Relaxed structures from a DFT study of these cases:
- an O vacancy with added NH near the interface of amorphous Al2O3 on amorphous InGaZnO4
- an O vacancy near the interface of amorphous Al2O3 on amorphous InGaZnO4

They can include metastable forms and reference structures, such as a clean host or a free molecule. Learned potentials proposed many of the starting structures, and made any amorphous part.

A periodic cell (Al52Ga20HIn20NO157Zn20), relaxed in r2SCAN:
271
Lattice="11 0 0 0 11 0 0 0 25.6374" pbc="T T T"
O 7.569 9.479 0.225
O 0.281 9.92 0.243
Ga 8.3 3.758 0.307
In 2.568 3.949 0.487
Zn 6.942 0.254 0.671
Zn 3.55 0.543 0.679
O 5.708 7.187 0.668
In 9.41 9.092 1.048
Ga 5.69 5.299 1.075
O 8.964 5.334 1.096
In 3.577 7.511 1.08
O 1.389 7.72 1.139
O 5.839 3.23 1.171
In 10.945 6.144 1.166
O 3.835 5.384 1.314
O 3.082 2.205 1.641
O 9.087 2.667 1.6
Zn 10.99 2.898 1.635
O 3.346 9.816 1.598
O 0.413 0.976 1.739
Zn 1.47 9.644 1.841
O 0.93 4.478 2.178
O 5.829 0.29 2.348
O 8.798 10.61 2.448
O 9.642 7.549 2.535
Ga 5.801 2.121 2.57
O 6.39 5.549 2.864
Zn 8.446 5.821 2.956
Ga 10.371 0.305 3.081
O 4.289 7.694 3.088
Ga 2.841 2.024 3.435
Zn 8.859 2.883 3.499
O 0.403 9.732 3.495
In 4.27 9.877 3.492
O 1.047 6.717 3.717
O 7.164 2.103 3.818
O 4.594 2.686 3.887
Zn 4.983 4.695 3.969
Ga 1.334 4.872 3.971
Ga 10.732 7.988 3.971
In 7.376 10.919 4.108
O 2.909 0.364 4.168
O 9.368 4.554 4.249
Zn 2.87 7.117 4.274
In 6.03 7.318 4.283
O 1.625 3.007 4.351
O 6.032 9.38 4.441
O 10.107 1.473 4.476
O 3.203 5.185 4.569
O 7.928 6.889 4.988
Zn 1.6 10.186 5.039
O 2.955 8.831 5.129
O 8.77 10.059 5.447
Ga 5.719 2.428 5.49
O 6.173 4.237 5.534
Zn 0.133 2.954 5.655
O 10.654 8.136 5.773
O 6.558 0.877 5.907
O 0.855 4.91 5.904
In 8.294 4.984 5.956
O 5.042 6.819 6.108
In 2.797 4.07 6.397
In 9.771 0.544 6.459
O 4.147 2.358 6.588
In 8.663 8.239 6.578
Zn 0.284 6.539 6.731
O 0.814 10.743 6.725
In 3.863 8.281 6.939
O 9.73 2.636 7.015
Zn 2.741 0.93 7.082
O 1.51 2.531 7.166
Zn 5.676 5.39 7.334
O 4.13 10.39 7.294
O 9.404 6.298 7.359
O 1.723 7.68 7.608
In 6.345 10.823 7.642
O 7.018 8.812 7.747
O 7.451 4.433 7.794
Ga 0.776 9.291 7.898
O 8.435 0.402 8.099
O 4.01 4.532 8.064
In 8.098 2.553 8.496
Ga 4.42 2.694 8.538
O 6.085 1.871 8.614
O 10.101 9.016 8.665
In 0.243 3.032 8.782
Zn 8.585 5.534 9.012
O 4.187 8.313 9.046
O 3.33 1.157 9.094
O 5.937 6.126 9.216
Ga 3.862 10.203 9.203
O 1.937 9.749 9.335
O 10.97 1.091 9.472
Zn 2.171 7.592 9.574
In 6.317 8.158 9.613
O 9.458 3.819 9.655
O 5.695 10.384 9.78
In 9.384 10.895 9.937
O 1.691 3.856 10.016
Zn 1.656 0.516 10.098
Ga 4.609 5.287 10.162
O 8.302 7.096 10.204
O 4.559 3.42 10.346
Ga 9.984 7.917 10.272
O 0.437 6.844 10.382
Zn 6.137 1.246 10.53
O 8.081 1.488 10.502
O 3.145 6.382 10.698
Ga 2.948 2.99 11.177
O 9.878 9.438 11.343
In 1.14 5.22 11.585
O 2.247 1.381 11.677
In 9.107 2.823 11.722
O 3.364 9.357 11.744
Zn 7.351 6.165 11.793
O 5.369 5.885 11.892
Ga 4.21 7.489 11.85
O 5.858 8.483 11.888
O 5.109 1.241 12.135
O 0.009 3.359 12.3
Zn 4.981 10.339 12.29
O 8.178 4.577 12.369
O 2.812 4.21 12.536
O 10.193 0.812 12.624
Ga 0.9 1.525 12.89
O 8.055 7.613 13.079
Ga 10.547 9.938 13.057
Ga 2.36 9.066 13.276
O 7.688 2.088 13.4
Zn 4.335 4.939 13.396
O 0.62 8.314 13.351
O 0.358 5.547 13.53
O 3.376 7.358 13.46
Ga 5.856 2.063 13.573
H 8.635 7.205 13.732
Ga 6.539 8.425 13.722
O 1.323 10.714 13.759
O 5.878 3.866 13.975
Al 7.75 4.054 14.017
O 6.153 10.182 14.014
Al 10.986 3.91 14.15
O 0.998 2.454 14.401
Al 0.558 6.954 14.509
O 9.469 10.075 14.538
In 9.188 1.262 14.791
N 9.325 3.465 14.862
O 7.49 5.612 15.007
O 3.059 9.262 15.048
O 5.705 7.618 15.226
O 5.292 1.483 15.285
O 4.127 5.696 15.335
Al 3.621 7.505 15.302
O 10.091 7.222 15.449
Al 1.841 10.449 15.548
O 1.927 6.739 15.572
Al 6.123 10.949 15.613
O 3.074 3.398 15.837
Al 5.842 5.687 15.793
Al 9.792 8.99 15.885
O 0.668 4.269 16.036
Al 2.427 5.045 16.049
Al 1.414 2.501 16.134
O 7.748 0.362 16.183
Al 8.577 6.488 16.154
O 2.248 0.954 16.276
O 8.183 8.303 16.335
O 0.427 9.627 16.332
Al 4.602 2.761 16.39
O 10.619 1.833 16.654
Al 9.78 3.491 16.705
O 5.766 4.104 16.753
O 5.499 9.767 16.767
Al 6.511 8.26 16.914
O 8.918 5.099 17.217
O 6.713 6.422 17.314
O 3.913 7.669 17.258
O 8.059 2.754 17.378
Al 7.275 4.269 17.653
O 2.716 10.148 17.725
Al 7.875 1.083 17.802
O 2.491 5.234 17.82
Al 4.177 9.309 17.848
O 4.33 1.895 17.892
Al 2.643 1.022 18.134
O 1.605 2.587 18.073
Al 0.96 9.579 18.063
Al 2.724 6.876 18.343
O 10.347 3.52 18.528
O 1.368 7.942 18.543
Al 10.884 1.764 18.587
Al 1.158 4.298 18.648
O 10.211 9.093 18.625
O 6.467 0.474 18.668
O 6.721 8.498 18.701
O 0.872 0.2 18.83
O 9.305 0.774 18.775
O 0.128 5.753 18.915
Al 7.198 6.785 19.14
Al 9.47 5.045 19.21
O 7.436 4.762 19.339
O 8.939 6.833 19.3
Al 10.7 7.446 19.287
Al 5.117 1.496 19.465
O 4.543 9.332 19.642
Al 9.473 10.285 19.688
Al 6.371 9.951 19.811
O 3.354 0.887 19.877
O 3.452 6.735 19.947
O 1.885 4.245 20.349
O 5.938 6.398 20.344
O 0.449 1.916 20.436
O 5.983 2.797 20.447
O 7.983 10.139 20.531
Al 0.956 0.205 20.719
Al 4.831 7.764 20.75
Al 6.145 4.628 20.785
O 5.564 0.347 20.899
O 9.751 4.723 20.95
O 2.058 9.768 20.868
Al 3.749 10.477 20.949
O 0.098 7.481 21.02
Al 2.944 5.477 21.069
O 10.429 10.385 21.117
Al 1.295 2.994 21.47
O 6.185 8.77 21.483
O 4.379 4.58 21.64
Al 6.59 1.657 21.817
Al 0.051 5.783 21.817
Al 1.654 8.179 21.785
O 3.601 8.234 22.017
O 1.82 6.281 22.166
Al 7.582 9.605 22.16
O 8.257 2.34 22.253
O 7.18 4.857 22.302
Al 8.861 4.189 22.39
O 0.992 0.484 22.546
O 2.694 2.458 22.498
O 0.433 3.974 22.631
O 3.861 10.929 22.767
Al 4.142 3.371 22.915
Al 10.605 10.251 22.891
O 6.988 0.101 23.024
O 9.056 9.077 23.015
O 5.608 2.4 23.128
O 9.79 5.935 23.108
Al 2.467 0.86 23.31
O 0.764 8.865 23.289
O 5.022 6.439 23.623
Al 4.142 7.909 23.641
Al 6.577 5.759 23.711
Al 5.345 10.829 23.746
Al 9.279 7.46 23.774
Al 8.694 1.718 23.873
O 9.992 0.535 24.205
O 9.309 3.54 24.206
O 7.578 7.163 24.2
Al 0.095 3.946 24.326
O 5.357 9.123 24.259
O 4.058 3.481 24.683
O 2.829 8.051 24.775
O 2.148 0.542 24.973
Al 5.71 2.648 25.02
Al 1.046 8.398 25.02
O 6.695 4.607 25.097
O 5.194 0.814 25.232
O 7.497 1.955 25.185
O 0.991 5.159 25.212
O 10.267 7.666 25.239
Al 6.556 8.219 25.207
O 0.589 2.589 25.342
Al 0.443 0.754 25.505

A periodic cell (Al52Ga20HIn20NO157Zn20, charge +1, net moment 1 μB), relaxed in r2SCAN:
271
Lattice="11 0 0 0 11 0 0 0 25.6374" pbc="T T T"
O 7.574 9.486 0.236
O 0.262 9.916 0.241
Ga 8.282 3.742 0.323
In 2.564 3.955 0.513
Zn 6.909 0.25 0.67
Zn 3.537 0.542 0.675
O 5.694 7.189 0.65
Ga 5.69 5.307 1.087
O 8.966 5.321 1.079
In 10.947 6.135 1.148
In 3.571 7.52 1.09
O 1.383 7.718 1.127
In 9.407 9.088 1.083
O 5.858 3.227 1.185
O 3.836 5.391 1.33
O 3.087 2.199 1.642
O 9.066 2.655 1.623
O 3.346 9.813 1.597
Zn 10.974 2.887 1.65
O 0.395 0.964 1.754
Zn 1.469 9.645 1.831
O 0.93 4.47 2.17
O 5.822 0.286 2.342
O 9.667 7.518 2.537
O 8.819 10.564 2.539
Ga 5.816 2.109 2.582
O 6.412 5.564 2.868
Zn 8.462 5.79 2.943
Ga 10.393 0.295 3.135
O 4.337 7.71 3.092
Ga 2.872 2.02 3.442
Zn 8.871 2.848 3.534
O 0.43 9.714 3.498
In 4.312 9.89 3.48
O 1.107 6.707 3.707
O 7.165 2.074 3.85
O 4.62 2.687 3.902
Zn 5.017 4.699 3.982
Ga 1.362 4.864 3.966
Ga 10.775 7.955 3.961
O 2.949 0.367 4.191
O 9.366 4.542 4.247
In 7.439 10.926 4.211
O 1.639 2.999 4.333
Zn 2.923 7.116 4.288
In 6.08 7.344 4.297
O 10.106 1.446 4.54
O 6.061 9.412 4.479
O 3.231 5.177 4.579
O 7.963 6.913 5.03
Zn 1.628 10.168 5.022
O 3.002 8.835 5.136
Ga 5.764 2.427 5.508
O 6.201 4.242 5.543
Zn 0.147 2.902 5.635
O 8.797 10.093 5.609
O 10.706 8.114 5.757
O 0.869 4.884 5.899
O 6.676 0.939 6.019
In 8.316 5 5.959
O 5.075 6.812 6.108
In 2.82 4.062 6.392
O 4.177 2.36 6.593
In 8.738 8.237 6.644
In 9.817 0.521 6.666
Zn 0.334 6.526 6.719
O 0.891 10.742 6.728
In 3.937 8.301 6.933
Zn 2.793 0.908 7.036
O 1.542 2.514 7.148
O 9.752 2.628 7.062
Zn 5.688 5.378 7.331
O 4.214 10.396 7.32
O 9.452 6.268 7.378
O 1.805 7.651 7.599
In 6.428 10.833 7.726
O 7.464 4.429 7.8
O 7.04 8.809 7.781
Ga 0.85 9.258 7.853
O 4.026 4.519 8.098
O 8.471 0.419 8.348
In 8.087 2.571 8.536
O 10.151 8.93 8.495
Ga 4.396 2.689 8.556
O 6.065 1.891 8.663
In 0.257 3.051 8.725
Zn 8.565 5.54 9.007
O 3.337 1.15 9.087
O 4.221 8.316 9.061
O 5.954 6.114 9.225
Ga 3.898 10.212 9.216
O 1.97 9.747 9.33
O 10.968 1.09 9.393
Zn 2.259 7.642 9.57
In 6.33 8.15 9.623
O 9.51 3.867 9.659
O 5.694 10.393 9.883
Zn 1.661 0.549 10.014
O 1.691 3.871 9.989
Ga 9.973 7.959 10.076
Ga 4.639 5.263 10.163
O 8.317 7.096 10.197
In 9.393 0.186 10.351
O 4.502 3.397 10.422
O 0.473 6.972 10.421
Zn 6.055 1.339 10.562
O 7.979 1.744 10.635
O 3.167 6.364 10.705
Ga 2.854 3.026 11.23
O 9.758 9.374 11.293
In 1.216 5.332 11.471
O 2.192 1.389 11.656
In 9.22 3.036 11.695
O 3.428 9.303 11.78
O 5.401 5.865 11.915
Zn 7.423 6.359 11.887
Ga 4.247 7.462 11.908
O 5.952 8.398 11.977
O 5.236 1.181 12.266
O 0.057 3.712 12.322
Zn 5.075 10.27 12.303
O 10.107 1.001 12.367
O 8.252 4.734 12.444
O 2.713 4.256 12.616
Ga 0.886 1.153 12.893
Ga 9.804 8.96 13.101
O 8.352 7.752 13.236
Zn 4.369 4.87 13.343
H 10.077 5.855 13.266
Ga 2.3 9.04 13.256
O 3.266 7.301 13.434
O 0.523 8.236 13.456
Ga 6.016 1.997 13.666
O 7.895 2.192 13.673
O 10.942 5.728 13.696
Ga 6.732 8.415 13.804
O 1.516 10.682 13.793
O 5.912 3.818 13.922
Al 7.717 4.151 14.029
Al 0.032 3.901 14.127
O 6.304 10.175 14.053
O 0.604 2.188 14.367
O 9.529 9.984 14.601
In 9.383 1.082 14.771
Al 0.512 7.039 14.772
N 9.319 3.731 14.93
O 7.449 5.666 15.014
O 3.087 9.199 15.049
O 5.687 7.609 15.214
O 4.138 5.667 15.279
Al 3.639 7.487 15.254
O 5.407 1.45 15.361
Al 1.922 10.424 15.547
O 1.969 6.702 15.599
O 3.11 3.314 15.738
O 0.839 4.255 15.738
Al 6.223 10.904 15.659
Al 5.819 5.717 15.805
O 10.156 7.283 15.83
Al 1.39 2.483 16.041
Al 2.521 4.992 15.984
O 7.861 0.304 16.232
Al 8.545 6.533 16.171
Al 9.771 9.054 16.175
O 2.221 0.963 16.261
O 8.093 8.326 16.312
O 0.474 9.68 16.327
Al 4.622 2.723 16.382
O 10.482 1.85 16.599
O 5.719 4.12 16.736
Al 9.562 3.413 16.795
O 5.492 9.76 16.774
Al 6.449 8.235 16.933
O 8.844 5.085 17.212
O 6.67 6.404 17.343
O 3.932 7.648 17.259
O 7.936 2.759 17.399
Al 7.183 4.317 17.687
O 2.731 10.168 17.695
Al 7.85 1.075 17.827
O 2.479 5.193 17.768
Al 4.171 9.297 17.849
O 4.293 1.923 17.903
O 1.528 2.599 17.994
Al 1.001 9.598 18.033
Al 2.626 1.044 18.114
Al 2.708 6.85 18.303
O 10.14 9.107 18.447
O 10.289 3.507 18.502
O 1.348 7.943 18.489
Al 10.862 1.767 18.614
Al 1.155 4.295 18.646
O 6.429 0.471 18.654
O 6.691 8.49 18.711
O 0.857 0.205 18.801
O 9.291 0.79 18.789
O 0.103 5.736 18.841
Al 9.438 5.054 19.201
Al 7.174 6.793 19.171
Al 10.69 7.435 19.21
O 8.927 6.849 19.255
O 7.418 4.782 19.365
Al 5.089 1.506 19.472
O 4.515 9.335 19.637
Al 9.455 10.265 19.648
Al 6.341 9.947 19.817
O 3.312 0.899 19.869
O 3.413 6.725 19.921
O 1.864 4.235 20.332
O 0.442 1.918 20.412
O 5.966 2.804 20.441
O 5.904 6.399 20.357
O 7.972 10.13 20.506
Al 0.956 0.199 20.698
Al 4.797 7.765 20.747
Al 6.113 4.631 20.816
O 2.05 9.759 20.831
O 5.535 0.355 20.885
O 9.739 4.737 20.927
O 0.093 7.484 20.943
Al 3.731 10.488 20.942
Al 2.919 5.476 21.063
O 10.439 10.342 21.059
Al 1.271 2.992 21.475
O 6.162 8.783 21.46
O 4.346 4.574 21.638
Al 6.575 1.666 21.824
Al 0.02 5.803 21.801
Al 1.636 8.179 21.763
O 3.574 8.221 22.011
O 1.782 6.28 22.145
Al 7.561 9.609 22.148
O 8.246 2.347 22.246
O 7.168 4.864 22.307
Al 8.857 4.204 22.392
O 0.977 0.481 22.51
O 2.666 2.465 22.506
O 0.389 3.969 22.621
O 3.836 10.93 22.756
Al 4.116 3.377 22.932
Al 10.587 10.246 22.863
O 6.959 0.104 22.998
O 9.04 9.082 22.988
O 5.589 2.412 23.124
O 9.76 5.96 23.076
Al 2.44 0.857 23.307
O 0.744 8.858 23.264
O 5.006 6.434 23.594
Al 4.13 7.906 23.64
Al 6.563 5.765 23.722
Al 5.323 10.832 23.739
Al 9.26 7.473 23.775
Al 8.697 1.735 23.87
O 9.985 0.534 24.176
O 9.296 3.55 24.203
O 7.562 7.175 24.197
O 5.352 9.125 24.246
Al 0.088 3.927 24.329
O 4.044 3.482 24.697
O 2.817 8.058 24.769
O 2.125 0.532 24.966
Al 5.703 2.658 25.027
Al 1.032 8.4 25.011
O 6.677 4.607 25.1
O 5.179 0.818 25.221
O 7.491 1.954 25.177
O 0.993 5.145 25.197
O 10.255 7.67 25.233
Al 6.551 8.235 25.212
O 0.558 2.572 25.35
Al 0.422 0.744 25.516

A periodic cell (Al52Ga20HIn20NO157Zn20, charge +1, net moment 1 μB), relaxed in r2SCAN:
271
Lattice="11 0 0 0 11 0 0 0 25.6374" pbc="T T T"
O 7.559 9.475 0.222
O 0.268 9.913 0.238
Ga 8.289 3.751 0.307
In 2.562 3.947 0.494
Zn 6.94 0.25 0.68
Zn 3.539 0.541 0.682
O 5.69 7.18 0.654
In 9.4 9.087 1.044
Ga 5.682 5.295 1.07
O 8.956 5.33 1.087
In 3.565 7.508 1.083
O 1.38 7.716 1.14
O 5.837 3.229 1.168
In 10.938 6.138 1.164
O 3.828 5.38 1.325
O 3.081 2.201 1.649
O 9.081 2.663 1.598
Zn 10.986 2.896 1.637
O 3.33 9.82 1.608
O 0.405 0.971 1.737
Zn 1.453 9.643 1.837
O 0.925 4.478 2.181
O 5.819 0.292 2.357
O 8.78 10.611 2.441
O 9.636 7.548 2.532
Ga 5.781 2.125 2.568
O 6.385 5.557 2.858
Zn 8.437 5.823 2.942
Ga 10.353 0.307 3.073
O 4.282 7.7 3.091
Ga 2.836 2.028 3.444
Zn 8.848 2.891 3.494
O 0.389 9.738 3.494
In 4.252 9.884 3.501
O 1.036 6.717 3.729
O 7.148 2.117 3.817
O 4.587 2.699 3.893
Zn 4.972 4.708 3.958
Ga 1.327 4.874 3.977
Ga 10.723 7.991 3.968
In 7.356 10.926 4.101
O 2.909 0.38 4.207
O 9.365 4.562 4.242
Zn 2.858 7.125 4.271
In 6.024 7.329 4.276
O 1.619 3.013 4.355
O 10.096 1.48 4.47
O 6.009 9.394 4.467
O 3.198 5.195 4.581
O 7.924 6.906 4.976
Zn 1.579 10.194 5.038
O 2.938 8.84 5.128
O 8.753 10.061 5.435
Ga 5.739 2.449 5.479
O 6.172 4.263 5.527
Zn 0.144 2.949 5.659
O 10.653 8.153 5.774
O 6.594 0.911 5.923
O 0.857 4.909 5.921
In 8.287 5.004 5.939
O 5.049 6.832 6.113
In 9.753 0.547 6.435
In 2.808 4.086 6.409
O 4.173 2.383 6.598
In 8.653 8.246 6.559
Zn 0.283 6.549 6.719
O 0.796 10.759 6.729
In 3.865 8.296 6.926
O 9.761 2.624 7.034
Zn 2.774 0.939 7.053
O 1.536 2.528 7.171
Zn 5.684 5.399 7.326
O 9.398 6.317 7.347
O 4.147 10.403 7.289
O 1.727 7.691 7.6
In 6.351 10.836 7.637
O 7.029 8.833 7.75
O 7.459 4.436 7.783
Ga 0.777 9.296 7.881
O 8.444 0.423 8.107
O 4.024 4.546 8.094
In 8.109 2.566 8.491
Ga 4.429 2.696 8.545
O 6.1 1.88 8.631
O 10.108 9.045 8.672
In 0.257 3.035 8.769
Zn 8.582 5.554 8.992
O 4.191 8.321 9.038
O 3.341 1.161 9.095
O 5.957 6.13 9.222
Ga 3.87 10.214 9.196
O 1.943 9.765 9.322
O 10.961 1.163 9.628
O 9.469 3.841 9.641
Zn 2.193 7.62 9.561
In 6.32 8.168 9.602
O 5.697 10.39 9.795
In 9.389 10.894 9.921
O 1.697 3.865 10.013
Zn 1.674 0.525 10.092
Ga 4.608 5.277 10.132
O 8.315 7.112 10.197
Ga 9.995 7.935 10.262
O 4.559 3.407 10.363
O 0.455 6.876 10.363
Zn 6.151 1.265 10.524
O 8.103 1.495 10.548
O 3.147 6.383 10.688
Ga 2.935 2.995 11.181
O 9.9 9.456 11.345
In 1.201 5.275 11.546
O 2.28 1.367 11.696
In 9.166 2.869 11.664
Zn 7.344 6.173 11.749
O 3.394 9.357 11.743
Ga 4.227 7.476 11.85
O 5.367 5.872 11.881
O 5.879 8.467 11.899
O 5.257 1.216 12.198
O 0.037 3.354 12.302
O 8.127 4.548 12.319
Zn 5.032 10.322 12.267
O 2.8 4.205 12.55
O 10.182 0.798 12.77
Ga 0.921 1.481 12.897
O 8.061 7.584 13.073
Ga 10.57 9.887 13.061
O 0.653 8.302 13.345
Ga 2.394 9.066 13.274
Zn 4.353 4.909 13.373
O 0.406 5.574 13.485
O 3.387 7.353 13.456
Ga 5.957 2.021 13.653
O 7.842 2.158 13.654
H 8.676 7.208 13.713
Ga 6.558 8.406 13.734
O 1.341 10.694 13.774
O 5.885 3.832 13.945
Al 7.714 4.112 13.985
O 6.196 10.167 14.038
Al 0.086 3.946 14.101
O 0.987 2.442 14.389
Al 0.581 6.952 14.505
O 9.462 9.932 14.53
In 9.259 1.054 14.84
N 9.357 3.742 14.844
O 7.452 5.622 15.003
O 3.082 9.249 15.053
O 5.701 7.609 15.241
O 5.328 1.458 15.337
O 4.124 5.675 15.321
Al 3.631 7.493 15.297
O 10.099 7.168 15.445
O 1.937 6.732 15.578
Al 1.858 10.413 15.573
Al 6.133 10.906 15.645
O 3.075 3.377 15.835
Al 5.82 5.692 15.821
Al 9.803 8.917 15.919
O 0.684 4.264 15.997
Al 2.444 5.037 16.042
Al 1.423 2.5 16.107
Al 8.57 6.463 16.143
O 7.772 0.283 16.216
O 2.215 0.94 16.277
O 0.422 9.601 16.335
Al 4.595 2.739 16.409
O 8.187 8.254 16.358
O 10.509 1.82 16.499
Al 9.737 3.475 16.715
O 5.744 4.092 16.756
O 5.491 9.739 16.788
Al 6.51 8.237 16.932
O 8.895 5.076 17.204
O 8.031 2.735 17.311
O 6.692 6.396 17.334
O 3.908 7.641 17.261
Al 7.251 4.253 17.655
O 2.696 10.122 17.701
Al 7.861 1.072 17.806
O 2.485 5.207 17.816
O 4.286 1.886 17.909
Al 4.159 9.281 17.852
O 1.53 2.557 18.037
Al 2.613 0.996 18.134
Al 0.948 9.55 18.071
Al 2.719 6.85 18.344
O 10.307 3.476 18.503
O 1.352 7.908 18.534
Al 1.148 4.284 18.643
O 10.196 9.069 18.618
O 6.447 0.474 18.661
Al 10.867 1.749 18.654
O 6.727 8.483 18.711
O 0.856 0.185 18.819
O 9.302 0.766 18.768
O 0.099 5.715 18.89
Al 9.444 5.018 19.227
Al 7.189 6.771 19.152
O 7.441 4.723 19.341
O 8.928 6.805 19.305
Al 10.687 7.413 19.284
Al 5.088 1.477 19.477
O 4.529 9.309 19.636
Al 9.46 10.265 19.686
Al 6.355 9.935 19.815
O 3.317 0.856 19.881
O 3.442 6.713 19.948
O 1.875 4.219 20.336
O 5.926 6.369 20.338
O 0.442 1.899 20.441
O 5.966 2.775 20.446
O 7.968 10.148 20.529
Al 0.959 0.18 20.723
Al 6.129 4.602 20.793
Al 4.824 7.739 20.753
O 2.04 9.734 20.849
O 5.539 0.325 20.892
O 9.752 4.688 20.952
O 0.091 7.449 21.011
Al 3.733 10.442 20.958
Al 2.934 5.454 21.068
O 10.424 10.371 21.108
Al 1.291 2.979 21.479
O 6.184 8.75 21.465
O 4.367 4.556 21.635
Al 6.578 1.635 21.822
Al 0.045 5.761 21.829
Al 1.643 8.156 21.784
O 3.595 8.234 22.01
O 1.816 6.263 22.164
Al 7.57 9.593 22.158
O 8.244 2.325 22.252
O 7.168 4.844 22.299
Al 8.846 4.175 22.395
O 0.992 0.464 22.538
O 2.687 2.442 22.498
O 0.439 3.968 22.636
O 3.848 10.912 22.769
Al 4.131 3.359 22.922
Al 10.595 10.237 22.888
O 6.966 0.086 23.015
O 9.047 9.066 23.006
O 5.596 2.385 23.129
O 9.773 5.923 23.102
Al 2.46 0.846 23.314
O 0.753 8.848 23.281
O 5.009 6.427 23.594
Al 4.132 7.899 23.639
Al 6.565 5.752 23.707
Al 9.268 7.449 23.772
Al 5.33 10.819 23.753
Al 8.692 1.713 23.875
O 9.988 0.527 24.195
O 9.303 3.53 24.2
O 7.565 7.157 24.193
Al 0.089 3.937 24.33
O 5.348 9.112 24.252
O 4.048 3.472 24.688
O 2.819 8.042 24.773
O 2.138 0.532 24.975
Al 5.703 2.639 25.021
Al 1.035 8.389 25.018
O 6.686 4.601 25.091
O 5.185 0.805 25.238
O 7.491 1.947 25.183
O 0.985 5.152 25.212
O 10.258 7.658 25.235
Al 6.548 8.215 25.204
O 0.581 2.58 25.343
Al 0.433 0.747 25.506
